Relaxed structures: P63mc ZnO(11-20) on C2/c Y2MoO6(100)

2 cells of ZnO(11-20) on 1 of Y2MoO6(100), with [0001] along [001]; the film is strained by +2.6% and −1.9% in the plane and −0.1% along its normal. The learned potential PET-MAD placed the film on the substrate, for up to three pairs of terminations. DFT then relaxed up to 6 Å on each side of the interface, with the rest of the substrate held and the rest of the film rigid, and the same atoms of each slab alone.

The interface (12 Mo, 128 O, 24 Y and 56 Zn atoms), relaxed in r2SCAN+rVV10:
220
Lattice="5.3349 0 0 0 10.9804 0 0 0 60.48" pbc="T T F"
O 3.603 5.005 7.88
O 0.936 5.978 7.882
O 0.017 2.882 7.978
O 2.686 8.1 7.978
Mo 4.388 4.005 8.993
Mo 1.724 6.979 8.993
Y 1.41 1.5 9.17
Y 4.078 9.481 9.17
O 3.019 3.053 9.787
O 0.352 7.928 9.788
O 2.925 0.168 9.997
O 0.258 10.813 9.991
O 5.158 5.09 10.259
O 2.49 5.893 10.261
O 0.397 2.539 10.617
O 3.063 8.442 10.616
Y 1.598 4.097 11.525
Y 4.266 6.885 11.524
Y 4.227 1.208 11.569
Y 1.561 9.774 11.566
O 2.837 2.594 12.67
O 0.168 8.388 12.67
O 3.375 5.149 12.796
O 0.707 5.832 12.796
O 0.273 0.193 12.95
O 2.94 10.788 12.95
O 0.076 3.07 13.194
O 2.744 7.911 13.194
Mo 4.012 3.936 13.947
Mo 1.344 7.044 13.947
Y 1.73 1.275 14.171
Y 4.397 9.706 14.171
O 2.785 3.242 15.108
O 0.117 7.738 15.108
O 4.827 4.932 15.206
O 2.159 6.049 15.206
O 3.52 0.559 15.655
O 0.852 10.422 15.655
O 0.227 2.248 15.753
O 2.895 8.732 15.753
Y 1.282 4.216 16.69
Y 3.95 6.765 16.69
Mo 4.335 1.554 16.914
Mo 1.667 9.427 16.914
O 2.936 2.421 17.667
O 0.268 8.56 17.667
O 2.734 5.289 17.883
O 0.066 5.691 17.883
O 4.976 0.342 18.064
O 2.309 10.639 18.064
O 0.18 2.897 18.172
O 2.848 8.083 18.172
Y 1.448 1.484 19.302
Y 4.116 4.308 19.302
Y 1.448 6.672 19.302
Y 4.116 9.496 19.302
O 2.717 2.897 20.432
O 0.049 8.083 20.432
O 3.255 0.342 20.54
O 0.588 10.639 20.54
O 0.163 5.289 20.721
O 2.831 5.691 20.721
O 5.296 2.421 20.938
O 2.629 8.56 20.938
Mo 3.897 1.554 21.691
Mo 1.23 9.427 21.691
Y 1.615 4.216 21.915
Y 4.282 6.765 21.915
O 4.712 0.559 22.95
O 2.67 2.248 22.851
O 0.002 8.732 22.851
O 2.045 10.422 22.95
O 3.405 4.932 23.399
O 0.738 6.049 23.399
O 0.113 3.242 23.497
O 2.78 7.738 23.497
Y 1.167 1.275 24.434
Y 3.835 9.706 24.434
Mo 4.22 3.936 24.658
Mo 1.553 7.044 24.658
O 2.826 3.076 25.418
O 0.158 7.905 25.418
O 2.599 0.191 25.651
O 5.266 10.79 25.651
O 0.074 2.612 25.84
O 2.741 8.369 25.84
O 4.822 5.143 25.865
O 2.154 5.838 25.865
Y 4.017 1.191 27.064
Y 1.274 4.035 27.063
Y 3.941 6.946 27.063
Y 1.35 9.791 27.064
O 5.204 2.761 28.335
O 2.654 2.887 28.27
O 5.322 8.095 28.271
O 2.536 8.221 28.335
O 5.332 0.026 28.483
O 2.664 10.956 28.483
O 3.857 5.154 28.797
O 1.188 5.828 28.798
Y 1.371 1.453 29.519
Y 4.039 9.529 29.52
Mo 4.096 3.591 29.622
Mo 1.428 7.391 29.622
O 3.342 2.111 30.517
O 0.365 3.525 30.517
O 3.032 7.458 30.517
O 0.675 8.872 30.517
O 3.439 4.558 31.475
O 0.771 6.424 31.475
Zn 1.492 4.606 31.641
Zn 4.159 6.377 31.641
O 0.801 0.848 31.659
O 3.468 10.135 31.659
Zn 4.197 0.956 31.845
Zn 1.529 10.027 31.845
Zn 1.491 1.854 33.227
Zn 4.164 3.7 33.16
Zn 1.497 7.283 33.16
Zn 4.159 9.13 33.227
O 0.81 3.704 33.263
O 3.477 7.28 33.263
O 3.458 1.881 33.377
O 0.791 9.103 33.378
O 3.495 4.571 34.813
O 0.828 6.413 34.814
O 0.818 0.932 34.855
Zn 4.179 0.914 34.92
Zn 1.521 4.573 34.87
Zn 4.188 6.411 34.87
Zn 1.512 10.07 34.921
O 3.485 10.052 34.854
Zn 4.169 3.683 36.445
Zn 1.502 7.302 36.446
Zn 1.504 1.836 36.468
O 3.477 1.841 36.496
O 0.813 3.679 36.468
O 3.481 7.306 36.468
O 0.809 9.144 36.497
Zn 4.171 9.149 36.468
O 0.822 0.928 38.077
Zn 4.176 0.924 38.077
Zn 1.508 4.571 38.077
O 3.488 4.567 38.077
O 0.822 6.418 38.077
Zn 4.176 6.414 38.077
Zn 1.508 10.061 38.077
O 3.488 10.057 38.077
Zn 1.508 1.826 39.691
O 3.488 1.822 39.691
O 0.822 3.673 39.691
Zn 4.176 3.669 39.691
Zn 1.508 7.316 39.691
O 3.488 7.312 39.691
O 0.822 9.163 39.691
Zn 4.176 9.159 39.691
O 0.822 0.928 41.306
Zn 4.176 0.924 41.305
Zn 1.508 4.571 41.305
O 3.488 4.567 41.305
O 0.822 6.418 41.306
Zn 4.176 6.414 41.305
Zn 1.508 10.061 41.305
O 3.488 10.057 41.305
Zn 1.508 1.826 42.919
O 3.488 1.822 42.919
O 0.822 3.673 42.92
Zn 4.176 3.669 42.919
Zn 1.508 7.316 42.919
O 3.488 7.312 42.919
O 0.822 9.163 42.92
Zn 4.176 9.159 42.919
O 0.822 0.928 44.534
Zn 4.176 0.924 44.533
Zn 1.508 4.571 44.533
O 3.488 4.567 44.533
O 0.822 6.418 44.534
Zn 4.176 6.414 44.533
Zn 1.508 10.061 44.533
O 3.488 10.057 44.533
Zn 1.508 1.826 46.147
O 3.488 1.822 46.147
O 0.822 3.673 46.148
Zn 4.176 3.669 46.147
Zn 1.508 7.316 46.147
O 3.488 7.312 46.147
O 0.822 9.163 46.148
Zn 4.176 9.159 46.147
O 0.822 0.928 47.762
Zn 4.176 0.924 47.761
Zn 1.508 4.571 47.761
O 3.488 4.567 47.761
O 0.822 6.418 47.762
Zn 4.176 6.414 47.761
Zn 1.508 10.061 47.761
O 3.488 10.057 47.761
Zn 1.52 1.845 49.347
Zn 4.188 3.652 49.348
Zn 1.52 7.335 49.347
Zn 4.188 9.142 49.348
O 3.498 1.808 49.38
O 0.831 3.69 49.381
O 3.498 7.298 49.38
O 0.831 9.181 49.381
Zn 4.178 0.879 51.026
O 0.816 0.961 50.979
O 3.485 4.541 50.978
Zn 1.511 4.622 51.024
Zn 4.178 6.369 51.026
O 0.816 6.451 50.979
O 3.485 10.031 50.978
Zn 1.511 10.113 51.024
Zn 1.658 2.062 52.346
Zn 4.329 3.442 52.348
Zn 1.658 7.552 52.346
Zn 4.329 8.932 52.348
O 3.477 1.795 52.585
O 0.812 3.714 52.587
O 3.477 7.285 52.585
O 0.812 9.204 52.587

The strained slab of P63mc ZnO(11-20) alone (56 O and 56 Zn atoms), relaxed in r2SCAN+rVV10:
112
Lattice="5.3349 0 0 0 10.9804 0 0 0 34.56" pbc="T T F"
O 0.799 0.965 6.809
O 3.467 4.538 6.809
O 0.799 6.456 6.808
O 3.467 10.028 6.809
Zn 4.316 0.697 7.051
Zn 1.649 4.806 7.051
Zn 4.316 6.187 7.051
Zn 1.648 10.296 7.051
O 3.471 1.797 8.419
Zn 1.496 1.877 8.369
Zn 4.163 3.624 8.369
O 0.802 3.706 8.418
O 3.471 7.286 8.419
Zn 1.496 7.367 8.369
Zn 4.163 9.114 8.37
O 0.802 9.196 8.418
O 0.818 0.947 10.013
Zn 4.172 0.906 10.05
Zn 1.504 4.591 10.05
O 3.484 4.553 10.015
O 0.817 6.438 10.013
Zn 4.172 6.396 10.049
O 3.484 10.042 10.015
Zn 1.504 10.082 10.049
Zn 1.496 1.829 11.631
O 3.477 1.823 11.639
O 0.809 3.674 11.638
Zn 4.164 3.665 11.63
Zn 1.495 7.32 11.631
O 3.476 7.311 11.639
O 0.809 9.165 11.637
Zn 4.164 9.156 11.629
O 0.814 0.928 13.243
Zn 4.168 0.924 13.242
Zn 1.501 4.571 13.243
O 3.481 4.567 13.242
O 0.814 6.418 13.243
Zn 4.168 6.414 13.242
Zn 1.501 10.061 13.243
O 3.481 10.057 13.242
Zn 1.501 1.826 14.857
O 3.481 1.822 14.856
O 0.814 3.673 14.857
Zn 4.168 3.669 14.857
Zn 1.501 7.316 14.857
O 3.481 7.312 14.856
O 0.814 9.163 14.857
Zn 4.168 9.159 14.857
O 0.814 0.928 16.471
Zn 4.168 0.924 16.471
Zn 1.501 4.571 16.471
O 3.481 4.567 16.47
O 0.814 6.418 16.471
Zn 4.168 6.414 16.471
Zn 1.501 10.061 16.471
O 3.481 10.057 16.47
Zn 1.501 1.826 18.085
O 3.481 1.822 18.084
O 0.814 3.673 18.085
Zn 4.168 3.669 18.085
Zn 1.501 7.316 18.085
O 3.481 7.312 18.084
O 0.814 9.163 18.085
Zn 4.168 9.159 18.085
O 0.814 0.928 19.699
Zn 4.168 0.924 19.699
Zn 1.501 4.571 19.699
O 3.481 4.567 19.698
O 0.814 6.418 19.699
Zn 4.168 6.414 19.699
Zn 1.501 10.061 19.699
O 3.481 10.057 19.698
Zn 1.501 1.826 21.313
O 3.481 1.822 21.312
O 0.814 3.673 21.313
Zn 4.168 3.669 21.313
Zn 1.501 7.316 21.313
O 3.481 7.312 21.312
O 0.814 9.163 21.313
Zn 4.168 9.159 21.313
O 0.814 0.928 22.927
Zn 4.168 0.924 22.927
Zn 1.501 4.571 22.927
O 3.481 4.567 22.926
O 0.814 6.418 22.927
Zn 4.168 6.414 22.927
Zn 1.501 10.061 22.927
O 3.481 10.057 22.926
Zn 1.512 1.845 24.512
O 3.491 1.808 24.545
O 0.823 3.69 24.547
Zn 4.18 3.652 24.514
Zn 1.512 7.335 24.512
O 3.491 7.298 24.545
Zn 4.18 9.142 24.514
O 0.823 9.18 24.547
O 0.809 0.96 26.145
O 3.477 4.541 26.144
O 0.809 6.451 26.145
O 3.477 10.031 26.144
Zn 4.171 0.879 26.192
Zn 1.504 4.622 26.189
Zn 4.171 6.369 26.192
Zn 1.504 10.113 26.189
Zn 1.651 2.062 27.511
Zn 4.322 3.442 27.514
Zn 1.651 7.552 27.511
Zn 4.322 8.932 27.514
O 3.47 1.794 27.751
O 0.804 3.713 27.752
O 3.47 7.285 27.751
O 0.804 9.204 27.752
